Relaxed structures from a DFT study of SiH3SiH adsorbed on Si-terminated ZrSi2(021) (axes c < a < b)

They can include metastable forms and reference structures, such as a clean host or a free molecule. Learned potentials proposed many of the starting structures, and made any amorphous part.

A slab (H4Si38Zr18), relaxed in rev-vdW-DF2 with the first 30 atoms held:
60
Lattice="9.9472 0 0 -3.7619 9.2084 0 0 0 25" pbc="T T F"
Si 2.498 0.55 6
Si 4.559 3.619 6
Si 6.621 6.689 6
Si 7.399 1.712 6.352
Si -0.487 4.781 6.352
Si 1.575 7.851 6.352
Zr 9.669 0.187 7.045
Zr 1.783 3.256 7.045
Zr 3.845 6.326 7.045
Zr 4.782 1.242 7.301
Zr 6.844 4.311 7.301
Zr -1.041 7.381 7.301
Si -0.833 2.787 7.994
Si 1.229 5.856 7.994
Si 3.291 8.926 7.994
Si 2.007 0.879 8.345
Si 4.068 3.949 8.345
Si 6.13 7.018 8.345
Si 5.917 2.707 9.291
Si -1.969 5.777 9.291
Si 0.093 8.846 9.291
Si 8.756 0.8 9.642
Si 0.871 3.869 9.642
Si 2.932 6.939 9.642
Zr 3.141 2.345 10.335
Zr 5.202 5.414 10.335
Zr -2.683 8.484 10.335
Zr 6.14 0.33 10.591
Zr 8.202 3.4 10.591
Zr 0.316 6.469 10.591
Si 0.511 1.885 11.291
Si 2.572 4.953 11.291
Si 4.632 8.025 11.297
Si 5.42 3.042 11.638
Si -0.405 9.179 11.639
Si -2.477 6.118 11.665
Si 7.236 1.83 12.602
Si -0.633 4.88 12.586
Si 1.404 7.957 12.601
Si 2.258 2.938 12.953
Si 4.312 6.054 13.019
Si -3.612 9.067 13.018
Zr 4.564 1.389 13.614
Zr 6.602 4.462 13.634
Zr -1.272 7.548 13.634
Zr -0.398 2.517 13.892
Zr 1.643 5.556 13.892
Zr 3.704 8.648 13.885
Si 1.919 0.958 14.479
Si 3.961 4.001 14.48
Si 5.92 7.16 14.564
Si 6.997 1.978 14.941
Si -1.024 5.142 14.921
Si 1.178 8.123 14.941
H -0.123 2.556 15.904
H 1.711 5.288 15.903
Si 2.847 2.542 16.038
Si 0.848 3.886 16.12
H 3.505 2.099 17.321
H 0.309 4.249 17.47

A slab (H4Si38Zr18), relaxed in rev-vdW-DF2 with the first 30 atoms held:
60
Lattice="9.9472 0 0 -3.7619 9.2084 0 0 0 25" pbc="T T F"
Si 2.498 0.55 6
Si 4.559 3.619 6
Si 6.621 6.689 6
Si 7.399 1.712 6.352
Si -0.487 4.781 6.352
Si 1.575 7.851 6.352
Zr 9.669 0.187 7.045
Zr 1.783 3.256 7.045
Zr 3.845 6.326 7.045
Zr 4.782 1.242 7.301
Zr 6.844 4.311 7.301
Zr -1.041 7.381 7.301
Si -0.833 2.787 7.994
Si 1.229 5.856 7.994
Si 3.291 8.926 7.994
Si 2.007 0.879 8.345
Si 4.068 3.949 8.345
Si 6.13 7.018 8.345
Si 5.917 2.707 9.291
Si -1.969 5.777 9.291
Si 0.093 8.846 9.291
Si 8.756 0.8 9.642
Si 0.871 3.869 9.642
Si 2.932 6.939 9.642
Zr 3.141 2.345 10.335
Zr 5.202 5.414 10.335
Zr -2.683 8.484 10.335
Zr 6.14 0.33 10.591
Zr 8.202 3.4 10.591
Zr 0.316 6.469 10.591
Si 0.499 1.874 11.261
Si 2.584 4.95 11.301
Si 4.635 8.02 11.265
Si 5.403 3.058 11.666
Si -2.493 6.135 11.661
Si -0.441 9.192 11.66
Si 7.219 1.831 12.626
Si -0.669 4.904 12.584
Si 1.385 7.974 12.586
Si 2.24 2.894 12.974
Si 4.345 6.011 13.009
Si -3.573 9.082 12.973
Zr 4.551 1.391 13.632
Zr -1.281 7.541 13.646
Zr 6.644 4.484 13.653
Zr 3.726 8.602 13.826
Zr -0.382 2.495 13.852
Zr 1.63 5.589 13.86
Si 1.802 0.988 14.523
Si 3.75 4.062 14.463
Si 5.959 7.198 14.53
Si -0.859 5.024 14.924
Si 1.199 8.112 14.93
Si 7.096 1.836 15.009
H 6.28 4.551 15.726
Si 5.385 3.222 15.892
Si 5.091 3.207 18.218
H 4.203 2.055 18.547
H 4.458 4.488 18.644
H 6.412 3.047 18.894

A slab (H4Si38Zr18), relaxed in rev-vdW-DF2 with the first 30 atoms held:
60
Lattice="9.9472 0 0 -3.7619 9.2084 0 0 0 25" pbc="T T F"
Si 2.498 0.55 6
Si 4.559 3.619 6
Si 6.621 6.689 6
Si 7.399 1.712 6.352
Si -0.487 4.781 6.352
Si 1.575 7.851 6.352
Zr 9.669 0.187 7.045
Zr 1.783 3.256 7.045
Zr 3.845 6.326 7.045
Zr 4.782 1.242 7.301
Zr 6.844 4.311 7.301
Zr -1.041 7.381 7.301
Si -0.833 2.787 7.994
Si 1.229 5.856 7.994
Si 3.291 8.926 7.994
Si 2.007 0.879 8.345
Si 4.068 3.949 8.345
Si 6.13 7.018 8.345
Si 5.917 2.707 9.291
Si -1.969 5.777 9.291
Si 0.093 8.846 9.291
Si 8.756 0.8 9.642
Si 0.871 3.869 9.642
Si 2.932 6.939 9.642
Zr 3.141 2.345 10.335
Zr 5.202 5.414 10.335
Zr -2.683 8.484 10.335
Zr 6.14 0.33 10.591
Zr 8.202 3.4 10.591
Zr 0.316 6.469 10.591
Si 0.518 1.876 11.301
Si 2.578 4.969 11.261
Si 4.636 8.023 11.265
Si 5.394 3.071 11.66
Si -2.5 6.127 11.661
Si -0.425 9.189 11.665
Si 7.212 1.841 12.586
Si -0.67 4.904 12.584
Si 1.396 7.972 12.627
Si 2.291 2.971 12.975
Si 4.312 6.011 12.973
Si -3.562 9.052 13.009
Zr 4.556 1.4 13.631
Zr 6.604 4.473 13.646
Zr -1.277 7.501 13.652
Zr 3.755 8.645 13.827
Zr -0.435 2.517 13.861
Zr 1.669 5.549 13.852
Si 1.78 1.13 14.462
Si 3.89 4.098 14.524
Si 5.899 7.108 14.531
Si 7.014 1.961 14.93
Si -0.854 5.036 14.924
Si 1.347 8.083 15.011
H -1.475 7.814 15.722
Si -0.582 9.145 15.89
Si 3.065 0.214 18.216
H 1.635 0.331 18.623
H 3.803 1.462 18.557
H -0.067 8.252 18.894

A slab (H4Si38Zr18), relaxed in rev-vdW-DF2 with the first 30 atoms held:
60
Lattice="9.9472 0 0 -3.7619 9.2084 0 0 0 25" pbc="T T F"
Si 2.498 0.55 6
Si 4.559 3.619 6
Si 6.621 6.689 6
Si 7.399 1.712 6.352
Si -0.487 4.781 6.352
Si 1.575 7.851 6.352
Zr 9.669 0.187 7.045
Zr 1.783 3.256 7.045
Zr 3.845 6.326 7.045
Zr 4.782 1.242 7.301
Zr 6.844 4.311 7.301
Zr -1.041 7.381 7.301
Si -0.833 2.787 7.994
Si 1.229 5.856 7.994
Si 3.291 8.926 7.994
Si 2.007 0.879 8.345
Si 4.068 3.949 8.345
Si 6.13 7.018 8.345
Si 5.917 2.707 9.291
Si -1.969 5.777 9.291
Si 0.093 8.846 9.291
Si 8.756 0.8 9.642
Si 0.871 3.869 9.642
Si 2.932 6.939 9.642
Zr 3.141 2.345 10.335
Zr 5.202 5.414 10.335
Zr -2.683 8.484 10.335
Zr 6.14 0.33 10.591
Zr 8.202 3.4 10.591
Zr 0.316 6.469 10.591
Si 0.516 1.899 11.262
Si 2.575 4.953 11.265
Si 4.642 8.014 11.301
Si 3.332 0.002 11.66
Si 5.386 3.057 11.661
Si -2.487 6.119 11.665
Si 7.216 1.834 12.584
Si -0.666 4.902 12.627
Si 1.389 7.98 12.586
Si 2.25 2.942 12.973
Si 4.324 5.982 13.009
Si -3.533 9.11 12.975
Zr 4.543 1.404 13.646
Zr -1.267 7.539 13.631
Zr 6.608 4.432 13.652
Zr 1.693 5.576 13.827
Zr -0.393 2.48 13.853
Zr 3.689 8.656 13.861
Si 1.828 1.028 14.524
Si 3.837 4.039 14.531
Si 5.904 7.269 14.462
Si 7.032 1.966 14.924
Si 1.19 8.1 14.93
Si -0.714 5.014 15.011
H 6.412 4.745 15.723
Si 7.303 6.076 15.891
Si 7.185 6.362 18.215
H -2.08 7.645 18.545
H 5.752 6.418 18.625
H -2.077 5.228 18.901

A slab (H4Si38Zr18), relaxed in rev-vdW-DF2 with the first 30 atoms held:
60
Lattice="9.9472 0 0 -3.7619 9.2084 0 0 0 25" pbc="T T F"
Si 2.498 0.55 6
Si 4.559 3.619 6
Si 6.621 6.689 6
Si 7.399 1.712 6.352
Si -0.487 4.781 6.352
Si 1.575 7.851 6.352
Zr 9.669 0.187 7.045
Zr 1.783 3.256 7.045
Zr 3.845 6.326 7.045
Zr 4.782 1.242 7.301
Zr 6.844 4.311 7.301
Zr -1.041 7.381 7.301
Si -0.833 2.787 7.994
Si 1.229 5.856 7.994
Si 3.291 8.926 7.994
Si 2.007 0.879 8.345
Si 4.068 3.949 8.345
Si 6.13 7.018 8.345
Si 5.917 2.707 9.291
Si -1.969 5.777 9.291
Si 0.093 8.846 9.291
Si 8.756 0.8 9.642
Si 0.871 3.869 9.642
Si 2.932 6.939 9.642
Zr 3.141 2.345 10.335
Zr 5.202 5.414 10.335
Zr -2.683 8.484 10.335
Zr 6.14 0.33 10.591
Zr 8.202 3.4 10.591
Zr 0.316 6.469 10.591
Si 0.508 1.885 11.295
Si 2.571 4.953 11.283
Si 4.631 8.02 11.299
Si 5.415 3.033 11.648
Si -2.468 6.117 11.641
Si -0.41 9.194 11.658
Si 7.226 1.814 12.607
Si -0.658 4.899 12.589
Si 1.428 7.959 12.575
Si 4.309 6.018 12.941
Si 2.209 2.912 13.009
Si -3.559 9.134 13.004
Zr 6.62 4.469 13.613
Zr -1.266 7.544 13.621
Zr 4.552 1.387 13.663
Zr 1.654 5.568 13.827
Zr -0.413 2.51 13.882
Zr 3.726 8.622 13.914
Si 6.026 7.055 14.44
Si 3.94 4.087 14.485
Si 1.806 1.014 14.567
Si 7.002 1.99 14.944
Si -0.87 5.061 14.925
Si 1.164 8.082 14.899
Si 4.976 5.54 16.069
H 3.784 8.613 16.052
Si 3.97 7.434 17.016
H 5.748 4.9 17.194
H 2.654 7.329 17.724
H 5.011 7.996 17.938

A slab (H4Si38Zr18), relaxed in rev-vdW-DF2 with the first 30 atoms held:
60
Lattice="9.9472 0 0 -3.7619 9.2084 0 0 0 25" pbc="T T F"
Si 2.498 0.55 6
Si 4.559 3.619 6
Si 6.621 6.689 6
Si 7.399 1.712 6.352
Si -0.487 4.781 6.352
Si 1.575 7.851 6.352
Zr 9.669 0.187 7.045
Zr 1.783 3.256 7.045
Zr 3.845 6.326 7.045
Zr 4.782 1.242 7.301
Zr 6.844 4.311 7.301
Zr -1.041 7.381 7.301
Si -0.833 2.787 7.994
Si 1.229 5.856 7.994
Si 3.291 8.926 7.994
Si 2.007 0.879 8.345
Si 4.068 3.949 8.345
Si 6.13 7.018 8.345
Si 5.917 2.707 9.291
Si -1.969 5.777 9.291
Si 0.093 8.846 9.291
Si 8.756 0.8 9.642
Si 0.871 3.869 9.642
Si 2.932 6.939 9.642
Zr 3.141 2.345 10.335
Zr 5.202 5.414 10.335
Zr -2.683 8.484 10.335
Zr 6.14 0.33 10.591
Zr 8.202 3.4 10.591
Zr 0.316 6.469 10.591
Si 0.515 1.89 11.259
Si 2.56 4.942 11.26
Si 4.634 8.024 11.282
Si 5.392 3.042 11.658
Si -2.462 6.114 11.66
Si -0.42 9.198 11.661
Si 7.228 1.818 12.586
Si -0.654 4.892 12.611
Si 1.404 7.967 12.592
Si 2.266 2.937 12.985
Si 4.28 5.96 12.979
Si -3.543 9.107 12.994
Zr 6.621 4.442 13.626
Zr 4.565 1.39 13.655
Zr -1.247 7.537 13.667
Zr -0.389 2.472 13.828
Zr 1.677 5.556 13.853
Zr 3.698 8.655 13.906
Si 5.97 7.073 14.343
Si 1.843 1.052 14.538
Si 3.874 4.05 14.529
Si 7.035 2.007 14.926
Si 1.176 8.074 14.928
Si -0.787 4.921 14.996
H -1.663 7.555 15.746
H 3.741 8.669 16.034
Si -2.463 6.198 16.102
Si 4.981 7.781 16.385
H 4.392 6.668 17.177
H 5.83 8.713 17.181
